Relaxed structures from a DFT study of the Ga vacancy at the threading mixed (a+c) dislocation in GaN (P63mc)

They can include metastable forms and reference structures, such as a clean host or a free molecule. Learned potentials proposed many of the starting structures, and made any amorphous part.

The defect in the dipole's cell (Ga335N336, net moment 1 μB), relaxed in r2SCAN:
671
Lattice="19.2073 -19.3712 2.4399 18.9034 19.3712 -3.2153 0 0 10.3674" pbc="T T T"
N 16.955 11.988 -1.87
N 21.717 9.213 -1.753
N 20.17 11.982 -1.753
N 23.337 11.994 -1.781
N 15.477 14.832 -1.826
N 18.724 14.765 -1.669
Ga 13.675 10.16 -1.557
N 21.917 14.761 -1.64
N 20.619 17.535 -1.451
N 17.443 17.567 -1.471
Ga 28.029 7.503 -1.41
Ga 16.895 10.114 -1.274
Ga 26.447 10.179 -1.342
Ga 15.338 12.941 -1.326
Ga 23.303 10.161 -1.156
Ga 24.935 12.922 -1.176
Ga 18.556 7.349 -1.127
Ga 21.768 7.388 -1.054
Ga 24.92 7.428 -1.145
Ga 20.119 10.132 -1.137
Ga 18.572 12.897 -1.132
Ga 21.773 12.908 -1.086
Ga 26.624 4.719 -0.983
Ga 17.148 15.697 -1.018
Ga 20.352 4.613 -0.885
Ga 23.524 4.649 -0.881
Ga 20.353 15.672 -0.95
Ga 35.326 0.976 -0.682
Ga 32.224 1.238 -0.654
Ga 28.597 2.12 -0.69
N 32.44 4.726 -0.659
Ga 19.07 18.453 -0.743
Ga 19.152 1.823 -0.605
Ga 22.316 1.865 -0.598
Ga 25.474 1.91 -0.633
Ga 30.315 -0.493 -0.477
Ga 21.065 -0.927 -0.28
Ga 24.226 -0.892 -0.295
Ga 27.364 -0.811 -0.304
Ga 34.099 3.802 -0.311
N 7.061 4.64 -0.299
Ga 12.848 0.543 -0.127
N 10.338 4.575 -0.124
N 8.85 7.394 -0.076
Ga 26.214 -3.636 0.034
Ga 9.874 0.844 0.022
Ga 3.552 0.921 0.025
Ga 6.719 0.915 0.023
N 31.307 -4.4 0.111
N 10.517 10.204 0.091
Ga 29.494 -3.558 0.249
Ga 5.422 3.696 0.238
N 12.113 7.323 0.212
Ga 16.794 -3.793 0.309
Ga 8.638 3.666 0.316
N 29.567 4.833 0.347
N 13.698 4.414 0.39
Ga 7.195 6.467 0.435
N 13.721 10.175 0.416
Ga 11.915 3.578 0.547
N 28.016 7.472 0.527
Ga 31.199 4.02 0.598
Ga 10.419 6.412 0.628
N 15.333 7.278 0.593
N 26.417 10.183 0.604
N 15.374 12.962 0.642
Ga 31.271 -6.296 0.719
N 12.199 -4.759 0.717
N 16.921 10.117 0.692
Ga 15.396 -6.576 0.813
N 18.579 7.326 0.838
N 24.919 7.413 0.8
N 20.124 10.131 0.821
N 23.29 10.163 0.795
N 18.573 12.914 0.829
N 24.896 12.946 0.773
N 10.635 -7.418 0.885
N 17.15 4.504 0.944
N 21.782 7.371 0.901
Ga 12.077 9.203 0.858
N 21.752 12.926 0.868
N 17.127 15.727 0.944
N 33.474 -1.674 0.972
N 26.681 4.683 0.964
Ga 13.669 6.286 1.01
Ga 29.652 6.61 0.98
N 20.319 15.704 1.007
N 20.392 4.58 1.077
N 23.566 4.621 1.071
Ga 28.033 9.286 1.106
Ga 13.692 12.052 1.065
N 7.546 -7.379 1.248
Ga 13.843 -4.053 1.174
Ga 33.126 -3.547 1.23
Ga 15.277 9.17 1.188
N 19.031 18.496 1.211
Ga 12.273 -6.57 1.325
N 9.219 -4.656 1.265
N 35.345 1.025 1.274
N 32.258 1.281 1.269
N 25.513 1.878 1.32
N 28.659 2.077 1.26
Ga 16.933 11.977 1.346
N 30.285 -0.52 1.438
N 16.023 1.63 1.362
N 19.182 1.78 1.355
N 22.35 1.834 1.359
Ga 16.961 6.4 1.415
Ga 26.529 6.54 1.4
Ga 18.516 9.197 1.413
Ga 24.89 9.25 1.378
Ga 15.447 14.795 1.387
Ga 10.684 -9.215 1.508
N 6.154 -4.604 1.495
Ga 21.726 9.224 1.477
Ga 20.158 11.976 1.473
Ga 23.341 11.993 1.453
N 11.199 -1.977 1.559
N 27.38 -0.84 1.643
Ga 15.646 3.499 1.616
Ga 28.341 3.921 1.642
N 34.139 3.869 1.624
Ga 20.207 6.45 1.574
Ga 23.395 6.48 1.57
Ga 18.697 14.746 1.552
Ga 21.897 14.748 1.589
N 4.886 -1.83 1.747
N 8.05 -1.844 1.676
N 14.767 -1.36 1.705
N 17.911 -1.057 1.729
N 21.09 -0.964 1.677
N 24.252 -0.922 1.659
Ga 35.129 -0.853 1.705
Ga 9.158 -6.491 1.785
Ga 10.825 -3.814 1.844
N 12.834 0.572 1.803
Ga 18.838 3.652 1.767
Ga 22.031 3.699 1.808
Ga 25.191 3.737 1.756
Ga 17.417 17.543 1.753
Ga 20.589 17.517 1.775
N 23.035 -3.711 1.95
Ga 32.108 -0.597 1.87
N 19.876 -3.75 2.018
N 26.245 -3.669 1.995
N 3.578 0.944 1.98
N 6.745 0.943 1.978
N 9.889 0.886 1.974
Ga 27.182 1.046 2.034
Ga 30.411 1.528 2.05
Ga 33.829 2.027 2.045
N 19.87 -14.723 2.135
N 23.046 -14.727 2.091
Ga 7.759 -3.701 2.131
Ga 17.683 0.827 2.117
Ga 20.821 0.91 2.1
Ga 23.988 0.952 2.084
N 21.611 -11.982 2.232
N 24.812 -11.971 2.23
N 23.259 -9.226 2.241
N 21.618 -6.488 2.176
N 24.813 -6.459 2.166
N 16.771 -3.877 2.247
Ga 4.623 -3.688 2.248
N 29.516 -3.562 2.194
N 5.449 3.721 2.197
N 16.746 -14.651 2.266
N 20.08 -9.247 2.327
N 26.479 -9.2 2.308
N 28.054 -6.4 2.321
Ga 14.654 0.579 2.254
N 8.67 3.701 2.279
N 18.452 -11.968 2.367
N 18.468 -6.537 2.354
Ga 19.562 -1.885 2.445
Ga 22.724 -1.841 2.398
Ga 25.89 -1.787 2.4
Ga 29.053 -1.664 2.361
Ga 12.879 -1.399 2.404
Ga 9.699 -0.998 2.379
Ga 6.51 -0.926 2.439
N 31.175 3.62 2.397
N 7.22 6.488 2.396
Ga 19.59 -18.449 2.483
Ga 16.395 -2.031 2.532
Ga 3.334 -0.921 2.469
N 11.95 3.597 2.506
N 16.922 -9.256 2.578
N 10.457 6.43 2.595
Ga 21.446 -15.682 2.682
N 15.307 -11.941 2.657
N 31.338 -6.297 2.698
Ga 21.493 -4.624 2.686
Ga 24.671 -4.584 2.669
Ga 11.557 1.701 2.708
Ga 2.025 1.849 2.697
Ga 8.374 1.82 2.712
Ga 5.196 1.852 2.689
Ga 32.735 4.709 2.684
Ga 18.293 -15.67 2.762
Ga 23.203 -12.91 2.822
Ga 23.232 -7.374 2.831
N 15.336 -6.55 2.752
Ga 18.387 -4.684 2.849
Ga 27.93 -4.497 2.799
N 12.114 9.195 2.832
Ga 20.037 -12.921 2.888
Ga 21.683 -10.157 2.907
Ga 24.863 -10.128 2.893
Ga 20.081 -7.413 2.929
Ga 26.438 -7.33 2.893
Ga 7.081 4.613 2.923
N 29.639 6.414 2.931
Ga 28.076 -10.116 3.025
N 13.78 -9.225 2.981
N 13.725 -3.771 2.993
N 13.737 6.298 2.989
N 27.997 9.206 3.045
N 13.715 12.062 3.039
Ga 16.911 -12.89 3.088
Ga 18.536 -10.166 3.072
Ga 29.675 -7.276 3.133
Ga 10.348 4.531 3.089
Ga 8.84 7.377 3.14
N 12.183 -11.871 3.181
Ga 16.96 -7.442 3.208
N 33.112 -3.54 3.185
N 15.31 9.168 3.16
N 12.211 -6.517 3.265
Ga 15.316 -4.715 3.316
Ga 31.356 -4.427 3.348
N 26.497 6.484 3.336
N 24.868 9.223 3.324
Ga 10.484 10.19 3.302
N 16.956 11.989 3.314
Ga 13.796 -12.832 3.443
Ga 15.398 -10.153 3.394
N 10.634 -9.195 3.449
N 16.991 6.378 3.381
Ga 12.076 7.296 3.421
N 18.533 9.191 3.375
N 21.724 9.21 3.431
N 20.173 11.981 3.431
N 23.341 11.989 3.402
N 15.476 14.837 3.359
N 15.557 3.522 3.544
N 20.204 6.425 3.531
N 23.376 6.446 3.52
N 18.724 14.766 3.515
N 21.918 14.76 3.543
N 28.406 3.882 3.643
Ga 13.759 4.422 3.637
Ga 13.677 10.16 3.626
Ga 13.838 -7.436 3.651
N 9.102 -6.456 3.728
N 35.096 -0.807 3.658
N 18.798 3.625 3.725
N 25.18 3.696 3.703
Ga 28.13 7.395 3.722
N 20.619 17.536 3.732
N 17.442 17.572 3.713
N 10.731 -3.731 3.78
N 32.084 -0.566 3.807
N 22.001 3.662 3.763
Ga 30.233 4.628 3.819
Ga 15.301 7.287 3.803
Ga 26.474 10.145 3.838
Ga 12.271 -10.094 3.854
Ga 16.898 10.114 3.909
Ga 15.338 12.943 3.857
Ga 12.347 -4.718 3.962
N 23.935 0.909 4.041
N 27.119 1.004 3.992
N 30.285 1.329 3.978
N 33.791 2.106 3.997
Ga 24.956 7.419 4.039
Ga 20.124 10.13 4.046
Ga 23.314 10.155 4.027
Ga 24.944 12.91 4.006
Ga 10.709 -7.405 4.128
N 7.695 -3.655 4.077
N 17.634 0.793 4.066
N 20.773 0.867 4.054
Ga 18.563 7.348 4.057
Ga 21.784 7.385 4.129
Ga 18.574 12.897 4.052
Ga 21.777 12.905 4.098
N 4.575 -3.653 4.2
Ga 33.462 -1.726 4.196
N 14.621 0.555 4.187
Ga 17.105 4.557 4.157
Ga 26.742 4.73 4.158
Ga 17.148 15.699 4.165
Ga 20.354 15.672 4.234
N 28.97 -1.771 4.318
N 12.826 -1.322 4.34
N 9.641 -0.948 4.338
Ga 20.371 4.613 4.298
Ga 23.576 4.646 4.293
N 19.615 -18.421 4.439
N 19.514 -1.934 4.4
N 22.677 -1.886 4.353
N 25.845 -1.838 4.355
N 3.287 -0.882 4.423
N 6.454 -0.882 4.395
Ga 19.07 18.455 4.441
Ga 7.578 -7.382 4.491
Ga 9.251 -4.683 4.509
N 16.394 -2.107 4.483
Ga 35.295 1.002 4.494
Ga 25.491 1.917 4.549
Ga 28.636 2.099 4.473
N 21.47 -15.659 4.637
N 21.446 -4.66 4.638
N 24.645 -4.616 4.629
Ga 32.16 1.309 4.564
Ga 15.995 1.713 4.584
Ga 19.156 1.824 4.579
N 5.152 1.891 4.644
Ga 22.323 1.867 4.586
N 32.36 4.862 4.555
N 18.319 -15.64 4.713
Ga 6.148 -4.62 4.731
Ga 30.329 -0.537 4.671
N 11.495 1.782 4.666
N 1.975 1.888 4.65
N 8.334 1.866 4.669
N 20.038 -12.901 4.838
N 23.216 -12.892 4.777
N 23.215 -7.386 4.786
N 18.314 -4.735 4.793
N 27.918 -4.552 4.77
Ga 11.147 -2.064 4.792
N 21.672 -10.151 4.859
N 24.871 -10.124 4.851
N 20.041 -7.427 4.877
N 26.442 -7.346 4.857
Ga 8.019 -1.878 4.903
Ga 14.738 -1.278 4.943
Ga 21.068 -0.925 4.903
Ga 24.231 -0.886 4.887
Ga 27.375 -0.8 4.873
Ga 33.944 3.839 4.925
N 7.058 4.639 4.885
N 16.897 -12.857 5.03
N 18.508 -10.158 5.016
N 28.102 -10.115 4.991
Ga 4.857 -1.851 4.975
Ga 17.891 -0.994 4.95
N 29.711 -7.293 5.107
Ga 12.848 0.543 5.057
N 10.338 4.574 5.06
N 8.849 7.392 5.108
Ga 18.073 -17.503 5.183
N 16.897 -7.463 5.151
Ga 23.013 -3.678 5.176
Ga 26.217 -3.632 5.215
Ga 9.873 0.845 5.206
Ga 3.547 0.923 5.208
Ga 6.718 0.916 5.207
Ga 23.081 -14.753 5.321
N 15.352 -10.148 5.333
N 15.201 -4.804 5.254
N 31.307 -4.396 5.297
Ga 19.863 -3.71 5.25
N 10.517 10.202 5.274
Ga 19.922 -14.756 5.373
N 13.762 -12.824 5.372
Ga 21.619 -6.463 5.408
Ga 24.797 -6.434 5.391
Ga 29.488 -3.561 5.429
Ga 5.416 3.697 5.422
N 12.113 7.322 5.395
Ga 16.826 -14.707 5.526
Ga 21.64 -11.993 5.465
Ga 24.822 -11.981 5.455
Ga 23.265 -9.218 5.47
Ga 26.465 -9.196 5.53
Ga 28.018 -6.384 5.539
Ga 16.793 -3.795 5.493
Ga 8.636 3.666 5.5
Ga 18.506 -11.988 5.609
Ga 20.108 -9.24 5.564
N 13.762 -7.47 5.591
Ga 18.492 -6.508 5.594
N 13.7 4.412 5.575
Ga 7.193 6.467 5.619
N 13.721 10.174 5.6
Ga 11.915 3.577 5.73
N 28.016 7.417 5.668
N 12.205 -10.131 5.793
Ga 16.976 -9.265 5.819
Ga 10.418 6.411 5.812
N 15.333 7.278 5.776
N 26.421 10.167 5.782
N 15.373 12.961 5.825
Ga 15.383 -11.971 5.899
Ga 31.271 -6.296 5.902
N 12.198 -4.767 5.9
N 16.921 10.117 5.875
Ga 15.396 -6.581 5.997
N 18.579 7.326 6.021
N 24.925 7.408 5.988
Ga 12.077 9.201 6.042
N 20.124 10.13 6.004
N 23.291 10.16 5.978
N 18.573 12.912 6.012
N 24.898 12.94 5.955
N 10.64 -7.438 6.068
N 17.149 4.503 6.127
N 26.641 4.685 6.095
N 21.782 7.37 6.084
N 21.753 12.924 6.052
N 17.128 15.723 6.126
Ga 13.846 -9.261 6.225
N 33.478 -1.664 6.16
N 23.56 4.618 6.247
N 29.888 4.604 6.15
Ga 13.669 6.286 6.194
Ga 29.646 6.604 6.156
Ga 13.692 12.05 6.248
N 20.32 15.701 6.19
N 20.389 4.58 6.258
Ga 28.033 9.253 6.268
Ga 12.302 -11.927 6.411
N 7.557 -7.402 6.434
N 9.221 -4.665 6.449
Ga 13.842 -4.061 6.357
Ga 33.122 -3.543 6.411
N 28.624 1.972 6.412
Ga 15.277 9.17 6.371
N 19.031 18.492 6.395
Ga 12.273 -6.578 6.509
N 35.323 1.036 6.453
N 32.185 1.335 6.51
N 16.022 1.631 6.546
N 19.182 1.78 6.539
N 22.348 1.833 6.543
N 25.508 1.876 6.511
Ga 16.933 11.977 6.53
N 30.289 -0.578 6.61
Ga 16.96 6.4 6.598
Ga 26.529 6.525 6.59
Ga 18.516 9.197 6.596
Ga 24.89 9.246 6.561
Ga 23.342 11.991 6.635
Ga 15.445 14.793 6.569
Ga 10.702 -9.237 6.695
N 6.157 -4.613 6.679
N 11.199 -1.981 6.742
Ga 23.392 6.478 6.748
Ga 21.726 9.224 6.66
Ga 20.158 11.975 6.656
Ga 18.698 14.744 6.736
N 24.251 -0.925 6.842
N 27.376 -0.867 6.827
Ga 15.641 3.5 6.796
Ga 28.169 3.773 6.75
Ga 20.206 6.45 6.756
Ga 21.898 14.746 6.772
N 4.887 -1.833 6.931
N 8.051 -1.848 6.86
N 14.768 -1.359 6.889
N 17.912 -1.056 6.912
N 21.09 -0.965 6.86
Ga 35.132 -0.849 6.889
Ga 18.834 3.652 6.949
Ga 25.163 3.735 6.943
N 34.025 3.891 6.857
Ga 17.417 17.534 6.937
Ga 9.164 -6.502 6.967
Ga 10.826 -3.818 7.027
Ga 32.118 -0.59 7.045
N 12.833 0.571 6.987
Ga 22.023 3.699 6.988
Ga 20.59 17.513 6.959
N 18.015 -17.453 7.137
N 23.035 -3.713 7.133
N 19.875 -3.749 7.202
N 26.242 -3.682 7.178
N 3.575 0.944 7.164
N 6.743 0.941 7.162
N 9.889 0.884 7.157
Ga 27.145 1.003 7.239
Ga 30.297 1.35 7.172
Ga 33.816 2.025 7.225
N 30.685 4.276 7.219
N 19.846 -14.724 7.324
N 23.037 -14.727 7.277
N 24.811 -6.464 7.349
Ga 7.761 -3.706 7.314
Ga 17.681 0.828 7.3
Ga 20.818 0.91 7.284
Ga 23.978 0.947 7.268
N 21.604 -11.984 7.417
N 24.809 -11.973 7.414
N 23.256 -9.229 7.425
N 21.617 -6.489 7.36
N 16.77 -3.877 7.43
Ga 4.626 -3.693 7.431
N 29.512 -3.578 7.38
Ga 14.654 0.579 7.437
N 5.444 3.721 7.381
N 16.678 -14.663 7.476
N 20.077 -9.249 7.511
N 26.477 -9.203 7.492
N 18.467 -6.535 7.537
N 28.052 -6.407 7.505
N 8.668 3.7 7.463
N 18.438 -11.97 7.554
Ga 19.562 -1.885 7.629
Ga 22.722 -1.843 7.582
Ga 25.882 -1.804 7.585
Ga 29.044 -1.693 7.557
Ga 12.881 -1.403 7.588
Ga 9.7 -1 7.562
Ga 6.511 -0.929 7.623
N 7.217 6.487 7.579
Ga 19.578 -18.442 7.666
Ga 16.395 -2.031 7.715
Ga 3.335 -0.923 7.652
N 11.948 3.596 7.688
Ga 32.501 4.73 7.696
N 15.281 -11.921 7.845
N 16.918 -9.25 7.762
N 10.455 6.43 7.779
Ga 18.249 -15.665 7.949
Ga 21.43 -15.681 7.867
N 15.332 -6.549 7.936
N 31.337 -6.301 7.88
Ga 21.491 -4.626 7.87
Ga 24.668 -4.591 7.854
Ga 11.557 1.7 7.891
Ga 2.021 1.849 7.88
Ga 8.373 1.819 7.895
Ga 5.194 1.851 7.873
Ga 23.197 -12.91 8.006
Ga 23.23 -7.376 8.015
Ga 18.387 -4.683 8.032
Ga 27.925 -4.509 7.985
N 12.113 9.195 8.015
Ga 20.025 -12.922 8.073
Ga 21.679 -10.158 8.091
Ga 24.861 -10.13 8.077
Ga 20.079 -7.414 8.113
Ga 26.436 -7.334 8.077
Ga 7.079 4.613 8.106
N 29.506 6.625 8.085
Ga 28.075 -10.118 8.208
N 13.768 -9.224 8.166
N 13.722 -3.771 8.174
N 13.735 6.298 8.172
N 27.958 9.263 8.213
N 13.715 12.061 8.223
Ga 16.879 -12.887 8.263
Ga 18.529 -10.167 8.256
Ga 29.674 -7.28 8.317
Ga 10.347 4.531 8.272
Ga 8.838 7.377 8.324
N 15.308 9.168 8.344
N 12.147 -11.862 8.366
Ga 16.959 -7.439 8.393
N 12.205 -6.517 8.448
N 33.108 -3.54 8.366
Ga 15.314 -4.712 8.5
Ga 31.352 -4.432 8.53
N 26.465 6.486 8.538
N 24.856 9.232 8.509
Ga 10.483 10.19 8.486
Ga 13.757 -12.835 8.649
Ga 15.391 -10.146 8.579
N 10.624 -9.194 8.634
N 16.986 6.378 8.565
Ga 12.074 7.296 8.605
N 18.53 9.191 8.558
N 15.551 3.522 8.725
N 28.079 3.736 8.657
N 20.193 6.425 8.714
N 23.352 6.446 8.699
Ga 13.833 -7.434 8.835
N 35.092 -0.818 8.841
Ga 13.755 4.422 8.82
Ga 29.573 4.869 8.811
N 9.098 -6.456 8.91
N 18.785 3.623 8.907
N 21.968 3.657 8.944
N 25.093 3.688 8.894
Ga 12.259 -10.089 9.043
N 10.729 -3.732 8.963
N 32.06 -0.58 8.981
Ga 15.297 7.287 8.986
Ga 12.345 -4.718 9.146
N 30.308 1.441 9.131
N 17.631 0.792 9.249
N 20.767 0.863 9.238
N 23.924 0.897 9.223
N 27.111 0.978 9.197
N 33.835 2.081 9.164
Ga 10.702 -7.405 9.313
N 7.694 -3.656 9.26
Ga 17.097 4.556 9.34
N 4.576 -3.656 9.383
Ga 33.452 -1.736 9.38
N 14.619 0.555 9.37
N 22.673 -1.891 9.536
N 25.839 -1.849 9.54
N 28.978 -1.747 9.505
N 12.826 -1.323 9.524
N 9.641 -0.949 9.522
N 19.604 -18.416 9.623
N 19.512 -1.936 9.584
N 3.288 -0.884 9.607
N 6.455 -0.883 9.579
Ga 7.58 -7.392 9.671
Ga 9.249 -4.684 9.692
N 16.394 -2.106 9.666
N 21.454 -15.658 9.821
N 21.444 -4.663 9.822
N 24.643 -4.621 9.814
Ga 15.992 1.714 9.767
N 11.495 1.782 9.85
N 1.982 1.887 9.834
N 5.155 1.89 9.828
N 18.277 -15.634 9.9
Ga 6.149 -4.624 9.913
N 8.335 1.866 9.852
N 20.027 -12.901 10.022
N 23.211 -12.892 9.96
N 21.669 -10.153 10.042
N 24.87 -10.124 10.035
N 23.214 -7.389 9.97
N 26.443 -7.345 10.041
N 18.314 -4.736 9.977
N 27.92 -4.547 9.955
Ga 11.146 -2.065 9.976
N 20.039 -7.429 10.06
Ga 8.019 -1.879 10.086
Ga 14.738 -1.277 10.126
Ga 17.89 -0.994 10.134
N 16.872 -12.85 10.207
N 18.502 -10.159 10.201
N 28.101 -10.116 10.175
Ga 4.858 -1.853 10.158
N 16.895 -7.462 10.335
N 29.71 -7.294 10.29
Ga 18.062 -17.5 10.367
N 15.2 -4.799 10.437
Ga 19.863 -3.711 10.434
Ga 23.011 -3.681 10.36
Ga 23.073 -14.753 10.503
N 15.343 -10.141 10.52
Ga 19.902 -14.757 10.552
N 13.716 -12.776 10.608
Ga 21.634 -11.995 10.648
Ga 24.82 -11.981 10.639
Ga 21.618 -6.465 10.592
Ga 24.796 -6.436 10.576
Ga 16.773 -14.697 10.693
Ga 20.105 -9.243 10.747
Ga 23.263 -9.22 10.654
Ga 26.465 -9.196 10.714
Ga 28.019 -6.382 10.723
Ga 18.492 -11.991 10.789
N 13.761 -7.459 10.774
Ga 18.491 -6.509 10.778
N 12.19 -10.096 10.981
Ga 16.972 -9.264 11.002
Ga 15.37 -11.965 11.082
Ga 13.842 -9.249 11.409
Ga 12.261 -11.879 11.615
N 18.03 -17.458 12.321
